Relaxed structures: Fm-3m Al(111) on P-31c Ti3O(0001)

13 cells of Al(111) on 4 of Ti3O(0001), with [13-4] along [11-20]; the film is strained by +1.1% and +1.1% in the plane and −0.7% along its normal. The learned potential PET-MAD placed the film on the substrate, for up to three pairs of terminations. DFT then relaxed up to 6 Å on each side of the interface, with the rest of the substrate held and the rest of the film rigid, and the same atoms of each slab alone.

The interface (Al78O24Ti72), relaxed in r2SCAN+rVV10:
174
Lattice="10.2539 0 0 -5.127 8.8802 0 0 0 40.32" pbc="T T F"
O 2.557 1.48 7.018
O 7.684 1.48 7.018
O 2.559 4.439 7.019
O 7.686 4.439 7.019
O -0.006 5.92 7.018
O 5.121 5.92 7.018
O -0.005 8.879 7.019
O 5.122 8.879 7.019
Ti 3.449 0.066 7.965
Ti 8.576 0.066 7.965
Ti 0.888 1.416 7.966
Ti 6.015 1.416 7.966
Ti 3.342 2.962 7.964
Ti 8.469 2.962 7.964
Ti 0.886 4.506 7.965
Ti 6.013 4.506 7.965
Ti -1.675 5.856 7.966
Ti 3.452 5.856 7.966
Ti 0.779 7.402 7.964
Ti 5.905 7.402 7.964
Ti -0.831 1.481 10.23
Ti 4.296 1.481 10.23
Ti 1.696 2.976 10.227
Ti 6.823 2.976 10.227
Ti -0.865 4.416 10.227
Ti 4.262 4.416 10.227
Ti -3.394 5.921 10.23
Ti 1.732 5.921 10.23
Ti -0.867 7.416 10.227
Ti 4.26 7.416 10.227
Ti -3.429 8.856 10.227
Ti 1.698 8.856 10.227
O 0.001 2.959 11.466
O 5.127 2.959 11.466
O 2.562 4.439 11.459
O 7.689 4.439 11.459
O -2.563 7.399 11.466
O 2.564 7.399 11.466
O -0.002 8.879 11.459
O 5.125 8.879 11.459
Ti 0.827 1.482 12.719
Ti 5.953 1.482 12.719
Ti -1.693 2.983 12.719
Ti 3.434 2.983 12.719
Ti 0.866 4.415 12.719
Ti 5.993 4.415 12.719
Ti -1.737 5.923 12.719
Ti 3.39 5.923 12.719
Ti -4.257 7.423 12.719
Ti 0.87 7.423 12.719
Ti -1.697 8.855 12.719
Ti 3.43 8.855 12.719
Ti 1.696 0.033 14.93
Ti 6.819 0.035 14.929
Ti 4.254 1.463 14.939
Ti 9.385 1.456 14.927
Ti 6.873 2.962 14.93
Ti -0.853 4.474 14.943
Ti 4.252 4.456 14.942
Ti 1.699 5.894 14.947
Ti 6.826 5.889 14.928
Ti -0.818 7.401 14.937
Ti 4.3 7.391 14.929
Ti 1.724 2.964 14.953
O 5.134 0.003 16.183
O 2.549 1.479 16.187
O 7.694 1.49 16.177
O 2.545 4.445 16.218
O -2.552 4.451 16.181
O 0.014 5.924 16.207
O 5.135 5.904 16.165
O 5.121 8.879 16.162
Ti 3.435 0.019 17.419
Ti 8.562 0.019 17.403
Ti 6.003 1.467 17.44
Ti -1.724 2.986 17.423
Ti 6.008 4.465 17.428
Ti -1.714 5.94 17.426
Ti 3.48 5.897 17.445
Ti 0.872 7.407 17.434
Ti 5.974 7.398 17.371
Ti 0.848 1.414 17.451
Ti 3.349 2.943 17.451
Ti 0.865 4.496 17.547
Ti 6.915 0.04 19.643
Ti 4.287 1.399 19.637
Ti 9.266 1.602 19.617
Ti 6.764 2.99 19.647
Ti 4.214 4.273 19.622
Ti -0.675 7.398 19.598
Ti 4.367 7.506 19.646
Ti 1.585 2.751 19.717
Ti -1.009 4.616 19.692
Ti 1.968 5.929 19.713
Ti 6.725 5.973 19.663
Ti -3.381 8.781 19.661
Al 0.172 0.964 21.906
Al 7.626 1.74 21.938
Al 4.942 2.783 21.934
Al 4.227 5.607 21.905
Al -1.819 6.784 21.892
Al 2.953 7.939 21.941
Al 0.245 8.813 21.919
Al 2.828 0.929 21.954
Al -0.42 3.48 21.98
Al 2.326 3.849 21.977
Al 7.04 4.512 21.954
Al 0.657 6.036 21.967
Al -4.264 7.418 21.987
Al 7.142 0.301 24.235
Al 4.404 1.058 24.244
Al 1.625 1.76 24.237
Al 6.431 3.053 24.244
Al -1.853 5.102 24.234
Al 2.807 6.457 24.232
Al -1.123 2.325 24.27
Al 3.685 3.772 24.27
Al 0.855 4.447 24.27
Al 5.642 5.798 24.258
Al 0.014 7.211 24.269
Al -2.7 7.881 24.27
Al 4.78 8.511 24.256
Al 1.27 0.107 26.537
Al 8.763 0.79 26.537
Al 6.002 1.473 26.537
Al 3.242 2.156 26.537
Al 0.481 2.839 26.537
Al 7.974 3.522 26.537
Al 5.214 4.205 26.537
Al 2.453 4.888 26.537
Al -0.308 5.572 26.537
Al -3.068 6.255 26.537
Al 4.425 6.938 26.537
Al 1.664 7.621 26.537
Al -1.097 8.304 26.537
Al 2.847 0.562 28.818
Al 0.087 1.245 28.818
Al 7.58 1.928 28.818
Al 4.819 2.611 28.818
Al 2.059 3.295 28.818
Al -0.702 3.978 28.818
Al 6.791 4.661 28.818
Al 4.031 5.344 28.818
Al 1.27 6.027 28.818
Al -1.491 6.71 28.818
Al -4.252 7.393 28.818
Al 3.242 8.076 28.818
Al 0.481 8.759 28.818
Al 7.189 0.339 31.095
Al 4.428 1.022 31.095
Al 1.667 1.705 31.095
Al -1.093 2.388 31.095
Al 6.4 3.071 31.095
Al 3.639 3.754 31.095
Al 0.879 4.437 31.095
Al -1.882 5.12 31.095
Al 5.611 5.803 31.095
Al 2.851 6.487 31.095
Al 0.09 7.17 31.095
Al -2.671 7.853 31.095
Al 4.822 8.536 31.095
Al 1.271 0.117 33.399
Al 8.764 0.8 33.399
Al 6.003 1.483 33.399
Al 3.243 2.166 33.399
Al 0.482 2.849 33.399
Al 7.975 3.533 33.399
Al 5.215 4.216 33.399
Al 2.454 4.899 33.399
Al -0.307 5.582 33.399
Al -3.068 6.265 33.399
Al 4.426 6.948 33.399
Al 1.665 7.631 33.399
Al -1.096 8.314 33.399

The strained slab of Fm-3m Al(111) alone (Al78), relaxed in r2SCAN+rVV10:
78
Lattice="10.2539 0 0 -5.127 8.8802 0 0 0 25.6" pbc="T T F"
Al 2.839 0.585 7.067
Al 0.078 1.268 7.067
Al 7.571 1.951 7.067
Al 4.811 2.634 7.067
Al 2.05 3.317 7.067
Al -0.711 4 7.067
Al 6.783 4.683 7.067
Al 4.022 5.366 7.067
Al 1.261 6.049 7.067
Al -1.499 6.732 7.067
Al -4.26 7.415 7.067
Al 3.233 8.098 7.067
Al 0.473 8.782 7.067
Al 7.17 0.347 9.39
Al 4.409 1.03 9.39
Al 1.649 1.713 9.39
Al -1.112 2.396 9.39
Al 6.381 3.079 9.39
Al 3.621 3.762 9.39
Al 0.86 4.445 9.39
Al -1.901 5.128 9.39
Al 5.592 5.812 9.39
Al 2.832 6.495 9.39
Al 0.071 7.178 9.39
Al -2.69 7.861 9.39
Al 4.804 8.544 9.39
Al 1.257 0.129 11.658
Al 8.751 0.812 11.658
Al 5.99 1.495 11.658
Al 3.229 2.178 11.658
Al 0.469 2.861 11.658
Al 7.962 3.545 11.658
Al 5.201 4.228 11.658
Al 2.441 4.911 11.658
Al -0.32 5.594 11.658
Al -3.081 6.277 11.658
Al 4.412 6.96 11.658
Al 1.652 7.643 11.658
Al -1.109 8.326 11.658
Al 2.835 0.585 13.939
Al 0.074 1.268 13.939
Al 7.567 1.951 13.939
Al 4.807 2.634 13.939
Al 2.046 3.317 13.939
Al -0.715 4 13.939
Al 6.779 4.683 13.939
Al 4.018 5.366 13.939
Al 1.257 6.049 13.939
Al -1.503 6.732 13.939
Al -4.264 7.415 13.939
Al 3.229 8.098 13.939
Al 0.469 8.782 13.939
Al 7.176 0.361 16.217
Al 4.415 1.044 16.217
Al 1.655 1.727 16.217
Al -1.106 2.41 16.217
Al 6.387 3.093 16.217
Al 3.627 3.776 16.217
Al 0.866 4.46 16.217
Al -1.895 5.143 16.217
Al 5.599 5.826 16.217
Al 2.838 6.509 16.217
Al 0.077 7.192 16.217
Al -2.683 7.875 16.217
Al 4.81 8.558 16.217
Al 1.258 0.139 18.52
Al 8.752 0.823 18.52
Al 5.991 1.506 18.52
Al 3.23 2.189 18.52
Al 0.47 2.872 18.52
Al 7.963 3.555 18.52
Al 5.202 4.238 18.52
Al 2.441 4.921 18.52
Al -0.319 5.604 18.52
Al -3.08 6.287 18.52
Al 4.413 6.97 18.52
Al 1.653 7.653 18.52
Al -1.108 8.336 18.52
